Relaxed structures from a DFT study of an adlayer of CH2CHCH2 on Al/Co-terminated CoAl(110)

They can include metastable forms and reference structures, such as a clean host or a free molecule. Learned potentials proposed many of the starting structures, and made any amorphous part.

A slab (Al32C9Co32H15), relaxed in rev-vdW-DF2 with the first 32 atoms held:
88
Lattice="9.8332 0 0 -3.2777 9.2708 0 0 0 25" pbc="T T F"
Al 0 0 6
Co 2.458 0 6
Al 4.917 0 6
Co 7.375 0 6
Co -0.819 2.318 6
Al 1.639 2.318 6
Co 4.097 2.318 6
Al 6.555 2.318 6
Al -1.639 4.635 6
Co 0.819 4.635 6
Al 3.278 4.635 6
Co 5.736 4.635 6
Co -2.458 6.953 6
Al 0 6.953 6
Co 2.458 6.953 6
Al 4.917 6.953 6
Co 0.819 1.159 8.007
Al 3.278 1.159 8.007
Co 5.736 1.159 8.007
Al 8.194 1.159 8.007
Al 0 3.477 8.007
Co 2.458 3.477 8.007
Al 4.917 3.477 8.007
Co 7.375 3.477 8.007
Co -0.819 5.794 8.007
Al 1.639 5.794 8.007
Co 4.097 5.794 8.007
Al 6.555 5.794 8.007
Al -1.639 8.112 8.007
Co 0.819 8.112 8.007
Al 3.278 8.112 8.007
Co 5.736 8.112 8.007
Co 2.458 0.001 9.984
Al 4.916 0.007 10.038
Co 7.367 0.004 10.017
Al 9.831 0.002 10.033
Co -0.816 2.311 9.991
Al 1.634 2.321 10.021
Co 4.11 2.314 10.007
Al -1.639 4.641 10.033
Al 3.279 4.641 9.99
Co 5.756 4.619 10.002
Co 0.801 4.656 9.987
Al 0 6.947 10.049
Al 4.908 6.946 10.03
Co 7.372 6.945 9.992
Co 2.441 6.961 9.987
Al 6.542 2.322 10.064
Co 2.471 3.544 11.912
Co 4.04 5.745 11.938
Al 3.199 1.212 12
Al 8.145 1.215 11.995
Al 0.057 3.461 11.977
Al 6.468 5.839 12.031
Al -1.606 8.093 11.959
Al 3.314 8.061 12.019
Co 0.829 8.175 12.044
Co 0.784 1.136 12.109
Co 5.672 1.111 12.143
Al 4.916 3.473 12.112
Co 7.434 3.53 12.057
Co -0.876 5.796 12.122
Al 1.609 5.812 12.108
Co 5.753 8.146 12.061
C 9.561 0.448 13.949
C 5.582 0.194 14.04
C 8.001 3.622 13.992
C 8.018 5.086 13.978
C 6.058 8.272 14.048
C 1.33 8.351 14.011
C 1.025 1.057 14.116
C 5.111 1.544 14.072
C -0.609 5.843 14.13
H 8.698 1.071 14.243
H 4.048 1.683 14.323
H -0.867 3.217 14.347
H 7.079 5.571 14.294
H 1.805 0.401 14.526
H 0.264 5.309 14.53
H -0.701 6.85 14.54
H 1.717 7.431 14.472
H 6.92 7.738 14.48
H 0.383 8.626 14.508
H 3.295 9.259 14.469
H 1.063 2.057 14.559
H 5.725 2.296 14.573
H 7.195 3.182 14.592
H 5.143 7.977 14.577

A slab (Al32C12Co32H20), relaxed in rev-vdW-DF2 with the first 32 atoms held:
96
Lattice="9.8332 0 0 -3.2777 9.2708 0 0 0 25" pbc="T T F"
Al 0 0 6
Co 2.458 0 6
Al 4.917 0 6
Co 7.375 0 6
Co -0.819 2.318 6
Al 1.639 2.318 6
Co 4.097 2.318 6
Al 6.555 2.318 6
Al -1.639 4.635 6
Co 0.819 4.635 6
Al 3.278 4.635 6
Co 5.736 4.635 6
Co -2.458 6.953 6
Al 0 6.953 6
Co 2.458 6.953 6
Al 4.917 6.953 6
Co 0.819 1.159 8.007
Al 3.278 1.159 8.007
Co 5.736 1.159 8.007
Al 8.194 1.159 8.007
Al 0 3.477 8.007
Co 2.458 3.477 8.007
Al 4.917 3.477 8.007
Co 7.375 3.477 8.007
Co -0.819 5.794 8.007
Al 1.639 5.794 8.007
Co 4.097 5.794 8.007
Al 6.555 5.794 8.007
Al -1.639 8.112 8.007
Co 0.819 8.112 8.007
Al 3.278 8.112 8.007
Co 5.736 8.112 8.007
Al 0.014 0.001 10.033
Co 2.456 0.008 10.001
Co 7.386 0 9.995
Al 1.643 2.311 10.027
Co 4.102 2.306 9.999
Al 6.556 2.307 10.025
Co 9.006 2.311 10.007
Al -1.632 4.627 10.034
Co 0.831 4.636 9.995
Al 3.292 4.637 10.034
Co 5.734 4.644 10.001
Co -2.454 6.941 9.999
Al 0 6.942 10.025
Co 2.45 6.947 10.007
Al 4.92 6.947 10.027
Al 1.646 9.263 10.034
Al 3.354 1.091 12.004
Al 8.28 1.091 12.008
Co 2.481 3.43 12.048
Al -0.021 3.489 11.958
Al 4.892 3.493 11.966
Al 1.724 5.726 12.008
Al 6.632 5.727 12.004
Al -1.664 8.128 11.966
Al 3.257 8.124 11.958
Co 5.758 8.065 12.047
Co 5.794 1.138 12.106
Co 0.885 1.211 12.123
Co 7.342 3.402 12.053
Co -0.761 5.773 12.107
Co 4.163 5.847 12.124
Co 0.786 8.038 12.053
C 6.841 1.894 13.94
C 0.284 6.532 13.941
C 1.887 1.829 13.977
C 2.368 3.211 14.039
C 6.781 3.347 13.994
C 5.163 6.464 13.979
C 5.647 7.845 14.038
C 0.221 7.985 13.993
C 5.673 1.079 14.11
C 0.49 1.525 14.092
C -0.882 5.714 14.11
C 3.766 6.163 14.092
H 2.591 1.06 14.325
H 7.793 1.437 14.251
H 5.791 3.692 14.347
H 5.866 5.695 14.327
H 1.237 6.077 14.252
H -0.771 8.328 14.344
H -0.132 2.373 14.422
H 3.144 7.011 14.421
H 5.857 0.08 14.516
H 3.356 3.303 14.511
H 1.66 3.892 14.54
H -0.696 4.716 14.517
H 6.635 7.936 14.511
H 4.941 8.528 14.54
H 0.213 0.597 14.593
H 4.807 1.562 14.581
H 7.561 3.824 14.594
H 3.486 5.235 14.592
H -1.75 6.196 14.581
H 0.998 8.465 14.595

A slab (Al32C12Co32H20), relaxed in rev-vdW-DF2 with the first 32 atoms held:
96
Lattice="9.8332 0 0 -3.2777 9.2708 0 0 0 25" pbc="T T F"
Al 0 0 6
Co 2.458 0 6
Al 4.917 0 6
Co 7.375 0 6
Co -0.819 2.318 6
Al 1.639 2.318 6
Co 4.097 2.318 6
Al 6.555 2.318 6
Al -1.639 4.635 6
Co 0.819 4.635 6
Al 3.278 4.635 6
Co 5.736 4.635 6
Co -2.458 6.953 6
Al 0 6.953 6
Co 2.458 6.953 6
Al 4.917 6.953 6
Co 0.819 1.159 8.007
Al 3.278 1.159 8.007
Co 5.736 1.159 8.007
Al 8.194 1.159 8.007
Al 0 3.477 8.007
Co 2.458 3.477 8.007
Al 4.917 3.477 8.007
Co 7.375 3.477 8.007
Co -0.819 5.794 8.007
Al 1.639 5.794 8.007
Co 4.097 5.794 8.007
Al 6.555 5.794 8.007
Al -1.639 8.112 8.007
Co 0.819 8.112 8.007
Al 3.278 8.112 8.007
Co 5.736 8.112 8.007
Co 2.466 0.005 10.002
Co 7.382 0.005 10.002
Al 1.648 2.322 10.026
Co 4.092 2.311 9.998
Al 6.564 2.322 10.026
Co 9.009 2.311 9.998
Al -1.635 4.625 10.033
Co 0.828 4.64 9.999
Al 3.281 4.626 10.033
Co 5.745 4.64 9.999
Co 2.454 6.947 9.999
Co 7.371 6.947 9.999
Al 0.009 6.958 10.027
Al 4.926 6.958 10.027
Al -3.275 9.261 10.034
Al 1.641 9.261 10.034
Al 3.365 1.11 12.017
Al 8.281 1.11 12.017
Co 0.874 1.185 12.036
Co 5.791 1.185 12.035
Al -0.028 3.495 11.959
Al 4.889 3.495 11.959
Al 1.726 5.745 12.017
Al 6.643 5.745 12.017
Co -0.763 5.818 12.035
Co 4.154 5.818 12.036
Al -1.67 8.13 11.963
Al 3.247 8.13 11.963
Co 2.451 3.415 12.126
Co 7.368 3.415 12.126
Co 0.807 8.046 12.13
Co 5.724 8.046 12.13
C 1.017 1.486 14.015
C 5.934 1.488 14.015
C 2.221 2.32 13.982
C 7.138 2.322 13.982
C -0.575 6.098 14.015
C 4.341 6.098 14.016
C 0.591 6.988 13.995
C 5.507 6.987 13.995
C 2.139 3.741 14.108
C 7.055 3.743 14.108
C 0.427 8.403 14.101
C 5.343 8.402 14.101
H 3.15 1.841 14.326
H 8.066 1.842 14.327
H 1.538 6.56 14.358
H 6.454 6.559 14.358
H -0.573 8.725 14.421
H 4.343 8.724 14.421
H 1.176 0.528 14.527
H 6.093 0.53 14.527
H 0.17 2.006 14.495
H 5.086 2.007 14.494
H 1.168 4.118 14.457
H 6.085 4.119 14.457
H -0.371 5.144 14.518
H 4.545 5.144 14.519
H -1.445 6.57 14.504
H 3.471 6.57 14.504
H 2.973 4.258 14.578
H 7.889 4.259 14.578
H 1.217 8.974 14.583
H 6.133 8.973 14.583

A slab (Al32C12Co32H20), relaxed in rev-vdW-DF2 with the first 32 atoms held:
96
Lattice="9.8332 0 0 -3.2777 9.2708 0 0 0 25" pbc="T T F"
Al 0 0 6
Co 2.458 0 6
Al 4.917 0 6
Co 7.375 0 6
Co -0.819 2.318 6
Al 1.639 2.318 6
Co 4.097 2.318 6
Al 6.555 2.318 6
Al -1.639 4.635 6
Co 0.819 4.635 6
Al 3.278 4.635 6
Co 5.736 4.635 6
Co -2.458 6.953 6
Al 0 6.953 6
Co 2.458 6.953 6
Al 4.917 6.953 6
Co 0.819 1.159 8.007
Al 3.278 1.159 8.007
Co 5.736 1.159 8.007
Al 8.194 1.159 8.007
Al 0 3.477 8.007
Co 2.458 3.477 8.007
Al 4.917 3.477 8.007
Co 7.375 3.477 8.007
Co -0.819 5.794 8.007
Al 1.639 5.794 8.007
Co 4.097 5.794 8.007
Al 6.555 5.794 8.007
Al -1.639 8.112 8.007
Co 0.819 8.112 8.007
Al 3.278 8.112 8.007
Co 5.736 8.112 8.007
Al 4.925 0 10.03
Co 7.376 0.002 10.002
Co -0.812 2.309 9.998
Al 1.644 2.316 10.02
Co 4.083 2.325 10.005
Al 6.563 2.32 10.02
Al -1.626 4.633 10.026
Co 0.824 4.641 10.007
Al 3.279 4.622 10.043
Co 5.748 4.62 10.026
Co 2.461 6.944 9.997
Al 0.014 6.959 10.025
Al 4.924 6.95 10.029
Co 7.366 6.952 9.99
Co -0.808 9.264 9.99
Al 6.554 9.256 10.029
Co 0.869 1.143 12.022
Al 3.347 1.103 11.978
Al 8.272 1.107 12.007
Co 5.804 1.227 12.007
Al -0.024 3.489 11.976
Al 4.877 3.477 12.021
Al 1.717 5.749 12.015
Co 4.141 5.804 12.044
Al 6.635 5.761 11.993
Co -0.773 5.856 12.035
Al -1.667 8.123 11.959
Al 3.249 8.139 11.96
Co 2.406 3.403 12.122
Co 7.43 3.433 12.081
Co 5.709 8.044 12.133
Co 0.841 8.07 12.126
C 5.642 2.39 13.832
C 2.261 2.197 13.935
C 1.134 1.265 14.004
C 8.079 2.919 13.96
C 6.729 3.38 13.991
C 4.328 6.027 14.03
C -0.763 6.326 13.998
C 0.582 6.915 13.956
C 5.474 6.944 13.99
H 5.941 1.356 14.113
C 2.099 3.611 14.113
C 0.818 8.322 14.135
C 5.307 8.36 14.112
H 3.227 1.769 14.242
H 8.22 1.859 14.228
H 1.401 6.242 14.258
H 6.434 6.531 14.334
H 4.74 2.659 14.403
H -1.497 7.042 14.41
H 4.306 8.689 14.43
H 1.409 0.298 14.45
H -0.999 3.54 14.454
H 1.121 3.931 14.498
H 6.502 4.313 14.516
H 4.562 5.075 14.527
H 3.448 6.475 14.522
H 0.274 1.671 14.55
H 2.916 4.158 14.585
H -0.831 5.39 14.574
H 1.787 8.616 14.551
H -0.008 8.892 14.577
H 6.101 8.925 14.598

A slab (Al32C12Co32H20), relaxed in rev-vdW-DF2 with the first 32 atoms held:
96
Lattice="9.8332 0 0 -3.2777 9.2708 0 0 0 25" pbc="T T F"
Al 0 0 6
Co 2.458 0 6
Al 4.917 0 6
Co 7.375 0 6
Co -0.819 2.318 6
Al 1.639 2.318 6
Co 4.097 2.318 6
Al 6.555 2.318 6
Al -1.639 4.635 6
Co 0.819 4.635 6
Al 3.278 4.635 6
Co 5.736 4.635 6
Co -2.458 6.953 6
Al 0 6.953 6
Co 2.458 6.953 6
Al 4.917 6.953 6
Co 0.819 1.159 8.007
Al 3.278 1.159 8.007
Co 5.736 1.159 8.007
Al 8.194 1.159 8.007
Al 0 3.477 8.007
Co 2.458 3.477 8.007
Al 4.917 3.477 8.007
Co 7.375 3.477 8.007
Co -0.819 5.794 8.007
Al 1.639 5.794 8.007
Co 4.097 5.794 8.007
Al 6.555 5.794 8.007
Al -1.639 8.112 8.007
Co 0.819 8.112 8.007
Al 3.278 8.112 8.007
Co 5.736 8.112 8.007
Al 0.003 0.003 10.033
Co 2.458 0 10.008
Al 4.919 0.003 10.033
Co 7.375 0 10.008
Al 1.633 2.312 10.039
Co 4.094 2.314 10.014
Al 6.55 2.312 10.039
Co 9.011 2.314 10.014
Al -1.634 4.638 10.022
Co 0.817 4.636 9.99
Al 3.283 4.638 10.022
Co 5.734 4.636 9.99
Al 0.001 6.947 10.029
Al 4.917 6.947 10.03
Co -2.452 6.955 9.987
Co 2.465 6.955 9.987
Al 3.217 1.201 12.001
Al 8.133 1.201 12.001
Al 0.069 3.455 11.978
Al 4.986 3.455 11.977
Al 1.616 5.83 11.963
Al 6.532 5.83 11.963
Al -1.596 8.062 11.987
Co 0.846 8.125 12.049
Al 3.321 8.062 11.987
Co 5.762 8.125 12.049
Co 0.78 1.105 12.139
Co 5.697 1.106 12.139
Co 2.482 3.53 12.055
Co 7.399 3.531 12.055
Co -0.816 5.755 12.111
Co 4.1 5.754 12.111
C -1.048 4.49 13.936
C 3.869 4.49 13.936
C 4.574 0.535 13.967
C 9.491 0.535 13.967
C 2.57 3.84 14.037
C 7.484 3.844 14.036
C 0.921 8.4 14.037
C 5.835 8.4 14.037
C 1.001 0.987 14.146
C 5.916 0.99 14.146
C -0.843 5.891 14.123
C 4.071 5.891 14.123
H 3.782 1.253 14.243
H 8.701 1.254 14.245
H -0.19 3.842 14.191
H 4.729 3.844 14.19
H 1.806 4.485 14.505
H 6.722 4.492 14.503
H 0.127 6.188 14.524
H 5.039 6.19 14.524
H 1.679 7.776 14.539
H 6.592 7.774 14.538
H -0.054 8.234 14.507
H 4.86 8.236 14.507
H 1.699 0.25 14.566
H 6.615 0.256 14.568
H 1.117 1.973 14.591
H 6.029 1.977 14.591
H 2.62 2.885 14.568
H 7.53 2.889 14.569
H -1.672 6.448 14.58
H 3.239 6.446 14.579

A slab (Al32C15Co32H25), relaxed in rev-vdW-DF2 with the first 32 atoms held:
104
Lattice="9.8332 0 0 -3.2777 9.2708 0 0 0 25" pbc="T T F"
Al 0 0 6
Co 2.458 0 6
Al 4.917 0 6
Co 7.375 0 6
Co -0.819 2.318 6
Al 1.639 2.318 6
Co 4.097 2.318 6
Al 6.555 2.318 6
Al -1.639 4.635 6
Co 0.819 4.635 6
Al 3.278 4.635 6
Co 5.736 4.635 6
Co -2.458 6.953 6
Al 0 6.953 6
Co 2.458 6.953 6
Al 4.917 6.953 6
Co 0.819 1.159 8.007
Al 3.278 1.159 8.007
Co 5.736 1.159 8.007
Al 8.194 1.159 8.007
Al 0 3.477 8.007
Co 2.458 3.477 8.007
Al 4.917 3.477 8.007
Co 7.375 3.477 8.007
Co -0.819 5.794 8.007
Al 1.639 5.794 8.007
Co 4.097 5.794 8.007
Al 6.555 5.794 8.007
Al -1.639 8.112 8.007
Co 0.819 8.112 8.007
Al 3.278 8.112 8.007
Co 5.736 8.112 8.007
Co -0.795 2.321 9.97
Al 1.644 2.32 10.016
Al 6.541 2.328 10.015
Al -1.635 4.642 9.999
Al 3.284 4.629 10.043
Al 4.92 6.95 10.026
Co -2.458 6.955 9.992
Al 0.002 6.953 10.027
Co 2.443 6.957 10.048
Co 4.104 9.248 9.97
Co -0.821 9.266 9.978
Al 1.632 9.264 9.997
Al 6.554 9.269 9.988
Co 4.109 2.334 10.051
Co 0.811 4.649 10.051
Co 5.728 4.623 10.058
Co 5.718 1.092 11.944
Al 8.148 1.191 11.882
Co 7.432 3.507 11.942
Co 0.791 1.118 12.002
Al 3.22 1.156 11.98
Al 0.034 3.428 12.037
Co 2.477 3.457 12.012
Co -0.863 5.788 12.042
Co 4.111 5.767 12.013
Al 6.541 5.856 12.012
Al -1.615 8.099 11.954
Al 3.334 8.098 12.012
Co 5.766 8.173 12.046
Al 1.622 5.816 12.119
Co 0.795 8.164 12.054
Al 5.025 3.415 12.466
H 2.901 3.248 13.655
C 8.534 3.659 13.738
H 4.391 5.473 13.653
C 2.648 9.214 13.73
C 9.218 0.326 13.791
H 5.636 1.032 13.77
H 7.406 3.622 13.776
C -1.765 6.093 13.842
C 2.011 3.954 13.91
C 3.369 6.026 13.852
C 0.184 8.917 13.857
H 8.327 0.944 14.03
C 0.663 0.995 13.979
C -0.823 5.03 13.953
C 5.814 8.183 14.037
C 1.486 8.354 13.971
H 3.389 0.73 14.086
H 7.026 5.805 14.103
H -0.925 2.902 14.44
C 2.38 5.207 14.435
H 3.573 6.917 14.446
H -1.513 6.996 14.401
H -0.6 8.395 14.408
H 3.489 9.081 14.424
H 1.374 0.379 14.533
H 0.594 1.962 14.475
H 1.29 3.417 14.524
H 4.891 7.845 14.503
H 0.048 5.192 14.583
H 1.598 7.474 14.6
H 6.661 7.761 14.578
C 5.202 3.13 14.66
H 6.115 2.524 14.761
H 4.34 2.467 14.862
H 1.881 5.563 15.348
C 5.229 4.212 15.661
H 4.266 4.667 15.909
H 7.308 4.266 16.155
C 6.311 4.685 16.31
H 6.223 5.493 17.039

A slab (Al32C15Co32H25), relaxed in rev-vdW-DF2 with the first 32 atoms held:
104
Lattice="9.8332 0 0 -3.2777 9.2708 0 0 0 25" pbc="T T F"
Al 0 0 6
Co 2.458 0 6
Al 4.917 0 6
Co 7.375 0 6
Co -0.819 2.318 6
Al 1.639 2.318 6
Co 4.097 2.318 6
Al 6.555 2.318 6
Al -1.639 4.635 6
Co 0.819 4.635 6
Al 3.278 4.635 6
Co 5.736 4.635 6
Co -2.458 6.953 6
Al 0 6.953 6
Co 2.458 6.953 6
Al 4.917 6.953 6
Co 0.819 1.159 8.007
Al 3.278 1.159 8.007
Co 5.736 1.159 8.007
Al 8.194 1.159 8.007
Al 0 3.477 8.007
Co 2.458 3.477 8.007
Al 4.917 3.477 8.007
Co 7.375 3.477 8.007
Co -0.819 5.794 8.007
Al 1.639 5.794 8.007
Co 4.097 5.794 8.007
Al 6.555 5.794 8.007
Al -1.639 8.112 8.007
Co 0.819 8.112 8.007
Al 3.278 8.112 8.007
Co 5.736 8.112 8.007
Co 2.466 0.013 9.983
Al 1.638 2.327 10.01
Co 4.098 2.312 10.029
Co 9.004 2.315 9.987
Al -1.632 4.622 10.006
Co 0.831 4.646 9.994
Al 3.275 4.639 10.04
Co 5.741 4.615 10.018
Co -2.455 6.945 9.966
Al 0.008 6.959 9.997
Co 2.458 6.967 10.018
Al 4.925 6.952 10.028
Co 4.091 9.26 10.046
Al 6.554 9.264 10.015
Al 4.923 0.005 10.058
Al 6.552 2.297 10.059
Al 6.647 5.752 11.938
Al -1.671 8.144 11.919
Al 3.3 1.121 11.993
Al 8.278 1.133 11.979
Co 0.844 1.202 12.009
Al -0.04 3.508 11.956
Al 4.864 3.494 11.978
Co -0.782 5.822 11.983
Al 1.708 5.772 12.019
Al 3.231 8.141 12.037
Co 2.387 3.443 12.096
Co 7.406 3.432 12.087
Co 4.136 5.846 12.057
Co 0.733 8.05 12.06
Co 5.79 8.072 12.098
Co 5.752 1.178 12.255
C 5.457 2.588 13.842
C 5.684 6.708 13.844
C 2.231 2.36 13.947
C 0.481 7.069 13.932
H 3.651 8.215 13.948
C 0.09 8.447 13.932
C 1.041 1.506 13.984
C 7.99 2.966 13.99
H 4.571 3.255 13.957
C 6.658 3.457 13.982
C 4.41 6.022 14.041
H 6.549 6.028 13.972
C -0.6 6.059 13.961
C 2.105 3.778 14.08
C 6.07 8.06 14.1
C 3.203 9.22 14.085
H 7.36 0.581 14.188
H -0.966 8.59 14.189
H 3.163 1.899 14.302
H 8.184 1.927 14.265
H 1.131 4.121 14.45
H 1.438 6.781 14.392
H -2.724 8.154 14.421
H 0.702 9.19 14.442
H 1.203 0.572 14.525
H 0.202 2.017 14.466
H -1.105 3.614 14.465
H 2.919 4.327 14.546
H 6.504 4.409 14.499
H 4.556 5.045 14.52
H -0.295 5.146 14.485
H -1.496 6.441 14.481
H 5.278 1.857 14.637
H 3.657 6.57 14.626
H 5.428 8.7 14.705
C 2.598 9.123 15.435
H 2.032 8.218 15.67
H 6.638 1.646 16.324
C 6.048 0.734 16.44
H 5.619 0.548 17.425

A slab (Al32C15Co32H25), relaxed in rev-vdW-DF2 with the first 32 atoms held:
104
Lattice="9.8332 0 0 -3.2777 9.2708 0 0 0 25" pbc="T T F"
Al 0 0 6
Co 2.458 0 6
Al 4.917 0 6
Co 7.375 0 6
Co -0.819 2.318 6
Al 1.639 2.318 6
Co 4.097 2.318 6
Al 6.555 2.318 6
Al -1.639 4.635 6
Co 0.819 4.635 6
Al 3.278 4.635 6
Co 5.736 4.635 6
Co -2.458 6.953 6
Al 0 6.953 6
Co 2.458 6.953 6
Al 4.917 6.953 6
Co 0.819 1.159 8.007
Al 3.278 1.159 8.007
Co 5.736 1.159 8.007
Al 8.194 1.159 8.007
Al 0 3.477 8.007
Co 2.458 3.477 8.007
Al 4.917 3.477 8.007
Co 7.375 3.477 8.007
Co -0.819 5.794 8.007
Al 1.639 5.794 8.007
Co 4.097 5.794 8.007
Al 6.555 5.794 8.007
Al -1.639 8.112 8.007
Co 0.819 8.112 8.007
Al 3.278 8.112 8.007
Co 5.736 8.112 8.007
Co 2.461 0.002 9.971
Al 4.911 0 10.004
Co 7.373 0.001 9.977
Al 1.636 2.321 10.001
Co 4.111 2.331 10.001
Al 6.551 2.333 10.026
Co 9.008 2.306 9.985
Al 3.268 4.639 10.039
Al 8.19 4.632 10.01
Co 0.828 4.658 10.038
Co 2.44 6.934 10.037
Al 0.014 6.952 10.045
Al 4.906 6.953 10.028
Co 7.353 6.96 9.996
Al 6.544 9.26 10.001
Co 5.753 4.636 10.061
Co 0.789 1.096 11.983
Co 5.71 1.139 11.991
Al 3.225 1.206 11.973
Al 8.122 1.18 11.957
Al 0.013 3.428 11.956
Co 2.419 3.472 11.986
Co -0.853 5.762 11.957
Co 4.045 5.775 12.014
Al -1.591 8.119 11.953
Al 3.268 8.083 11.954
Al 4.951 3.459 12.115
Co 7.431 3.482 12.09
Al 6.533 5.882 12.065
Co 0.831 8.209 12.06
Co 5.705 8.162 12.072
Al 1.538 5.823 12.553
H 2.126 3.644 13.662
H 3.617 5.801 13.661
C 9.174 0.144 13.831
C -1.906 5.61 13.753
H -0.779 5.607 13.761
C 3.106 3.053 13.854
C 8.268 3.141 13.938
C 4.531 5.092 13.854
C 1.761 8.678 13.922
C 5.699 0.73 13.961
C 0.658 0.766 13.96
C 7.411 4.269 14.007
C 0.331 8.632 13.976
H 8.33 0.796 14.064
C 5.625 8.033 14.079
H -0.496 3.325 14.152
H 3.161 0.323 14.25
H 2.32 7.836 14.345
H 2.861 2.162 14.441
C 4.167 3.829 14.378
H -2.234 6.389 14.447
H 1.362 0.085 14.455
H 6.668 0.675 14.478
H 5.092 1.484 14.48
H 0.66 1.727 14.494
H 7.906 2.297 14.525
H 5.267 5.631 14.453
H -0.169 7.819 14.506
H 4.632 7.792 14.474
H 6.52 4.159 14.618
H 6.406 7.492 14.618
H 0.911 4.601 14.821
C 1.296 5.634 14.767
H 0.442 6.289 14.975
H 4.72 3.439 15.243
C 2.286 5.817 15.852
H 2.921 4.953 16.068
H 1.869 7.811 16.518
C 2.472 6.906 16.625
H 3.222 6.907 17.417

A slab (Al32C15Co32H25), relaxed in rev-vdW-DF2 with the first 32 atoms held:
104
Lattice="9.8332 0 0 -3.2777 9.2708 0 0 0 25" pbc="T T F"
Al 0 0 6
Co 2.458 0 6
Al 4.917 0 6
Co 7.375 0 6
Co -0.819 2.318 6
Al 1.639 2.318 6
Co 4.097 2.318 6
Al 6.555 2.318 6
Al -1.639 4.635 6
Co 0.819 4.635 6
Al 3.278 4.635 6
Co 5.736 4.635 6
Co -2.458 6.953 6
Al 0 6.953 6
Co 2.458 6.953 6
Al 4.917 6.953 6
Co 0.819 1.159 8.007
Al 3.278 1.159 8.007
Co 5.736 1.159 8.007
Al 8.194 1.159 8.007
Al 0 3.477 8.007
Co 2.458 3.477 8.007
Al 4.917 3.477 8.007
Co 7.375 3.477 8.007
Co -0.819 5.794 8.007
Al 1.639 5.794 8.007
Co 4.097 5.794 8.007
Al 6.555 5.794 8.007
Al -1.639 8.112 8.007
Co 0.819 8.112 8.007
Al 3.278 8.112 8.007
Co 5.736 8.112 8.007
Co 2.467 0.012 9.984
Al 1.636 2.326 10.012
Co 4.096 2.312 10.033
Co 9.002 2.313 9.988
Al -1.633 4.622 10.006
Co 0.829 4.647 9.992
Al 3.272 4.641 10.042
Co 5.737 4.619 10.017
Co -2.455 6.944 9.966
Al 0.007 6.959 10
Co 2.455 6.965 10.007
Al 4.926 6.953 10.025
Co 4.095 9.266 10.042
Al 6.554 9.263 10.018
Al 4.921 0.007 10.063
Al 6.547 2.298 10.059
Al -0.044 3.508 11.949
Al 6.645 5.749 11.939
Al -1.67 8.139 11.92
Al 3.301 1.12 12.004
Al 8.269 1.144 11.991
Co 0.842 1.192 12.01
Al 4.855 3.503 11.97
Co -0.788 5.821 11.987
Al 1.705 5.774 12.019
Al 3.243 8.132 11.995
Co 2.375 3.442 12.096
Co 7.395 3.428 12.079
Co 4.13 5.864 12.063
Co 0.734 8.054 12.07
Co 5.788 8.076 12.103
Co 5.748 1.191 12.294
C 5.418 2.63 13.842
C 5.689 6.696 13.836
C 2.227 2.346 13.949
C 7.969 2.84 13.949
H 4.576 3.366 13.896
C 0.503 6.992 13.939
H 4.23 9.161 13.912
C 1.057 1.467 13.987
C 6.672 3.423 13.982
C -0.626 6.036 13.969
H 6.522 5.974 13.958
C 0.21 8.395 13.996
C 6.429 0.009 14.067
C 2.079 3.763 14.081
C 4.387 6.079 14.052
C 6.134 8.029 14.099
H 2.753 8.245 14.064
H 8.086 1.775 14.182
H 3.169 1.9 14.297
H -0.822 8.613 14.291
H -1.076 3.418 14.441
H 1.099 4.092 14.447
H 1.456 6.64 14.367
H -2.645 8.083 14.381
H 1.251 0.527 14.506
H 0.203 1.94 14.481
H 2.885 4.325 14.55
H 6.594 4.362 14.541
H -0.378 5.1 14.483
H -1.503 6.463 14.484
H 0.899 9.07 14.497
H 4.479 5.106 14.552
H 3.675 6.7 14.612
H 5.149 1.966 14.673
H 5.547 8.666 14.767
C 6.3 0.448 15.485
H 6.845 1.356 15.763
H 1.837 8.139 16.308
C 2.395 9.063 16.477
H 5.711 0.166 17.5
